Relaxed structures from a DFT study of the reaction O-H* + HfCl4 → O-HfCl3* + HCl (first ligand exchange) on GaAs(110), with one OH on each top Ga and one H on each top As

They can include metastable forms and reference structures, such as a clean host or a free molecule. Learned potentials proposed many of the starting structures, and made any amorphous part.

A slab (As30Cl3Ga30H23HfO12), relaxed in r2SCAN+rVV10 with the first 42 atoms held:
99
Lattice="11.9803 0 0 0 11.2952 0 0 0 27.5" pbc="T T F"
H 0.693 4.458 6.005
H 4.682 4.457 6.003
H 8.671 4.458 6
H 0.688 10.106 6.002
H 4.677 10.106 6
H 8.676 10.107 6.001
O 3.862 4.509 6.504
O 7.853 4.507 6.505
O 11.853 4.505 6.507
O 3.858 10.156 6.504
O 7.857 10.155 6.505
O 11.848 10.156 6.504
H 2.028 2.266 6.864
H 6.022 2.264 6.863
H 10.014 2.266 6.864
H 2.027 7.912 6.863
H 6.022 7.912 6.863
H 10.016 7.911 6.863
Ga 0.007 5.608 7.942
Ga 4 5.609 7.94
Ga 7.993 5.608 7.94
Ga 0.006 11.257 7.94
Ga 3.999 11.257 7.94
Ga 7.994 11.256 7.94
As 2.003 1.36 8.065
As 5.998 1.359 8.064
As 9.991 1.36 8.066
As 2.004 7.007 8.065
As 5.997 7.007 8.065
As 9.991 7.006 8.065
Ga 1.995 2.848 10.015
Ga 5.989 2.847 10.014
Ga 9.982 2.848 10.015
As 0 4.254 9.992
As 3.993 4.253 9.988
As 7.986 4.253 9.988
Ga 1.995 8.494 10.015
Ga 5.989 8.495 10.014
Ga 9.983 8.494 10.014
As -0.001 9.901 9.988
As 3.993 9.901 9.988
As 7.987 9.9 9.988
As 1.995 1.41 11.997
As 5.99 1.405 11.972
As 9.987 1.405 11.995
Ga 11.975 5.642 12.006
Ga 3.975 5.671 11.977
Ga 8.002 5.669 11.976
As 1.985 7.08 12.004
As 5.989 7.067 11.989
As 9.992 7.08 12.003
Ga 0.002 11.289 11.994
Ga 3.989 11.291 12
Ga 7.993 11.289 12
Ga 5.978 2.918 13.873
As 8.013 4.244 13.945
Ga 1.994 2.823 13.989
Ga 9.975 2.792 14.003
As 11.968 4.217 13.996
As 3.961 4.268 13.959
Ga 1.995 8.494 14.005
Ga 5.997 8.485 13.979
Ga 9.99 8.485 14.009
As 0.002 9.901 14.006
As 4.002 9.906 14.031
As 7.988 9.896 14.018
As 6.004 1.532 15.834
As 6.023 6.949 15.877
As 2.018 6.981 15.936
As 10.002 6.974 15.942
Ga 7.886 0.007 16.027
Ga 4.074 0.1 15.99
As 9.96 1.319 15.993
As 1.991 1.362 15.972
Ga 8.016 5.541 16.002
Ga 0.024 5.558 16.036
Ga 4.024 5.563 16.031
Ga 11.976 11.221 16.063
H 5.999 2.449 17.019
H 2.024 2.31 17.138
H 6.019 7.81 17.107
H 1.959 7.879 17.145
H 9.992 7.878 17.147
H 9.959 2.275 17.154
O 3.965 4.317 17.34
O 7.964 4.269 17.29
O 0.008 4.313 17.351
O 0.088 9.954 17.359
O 7.406 10.279 17.454
O 4.454 10.352 17.511
H 3.808 9.668 17.728
H 0.372 4.62 18.187
H 4.339 4.607 18.178
H 8.091 4.596 18.185
H 11.811 10.264 18.233
Hf 6.209 10.233 18.919
Cl 4.98 8.19 19.415
Cl 5.614 1.132 19.561
Cl 7.79 9.818 20.623
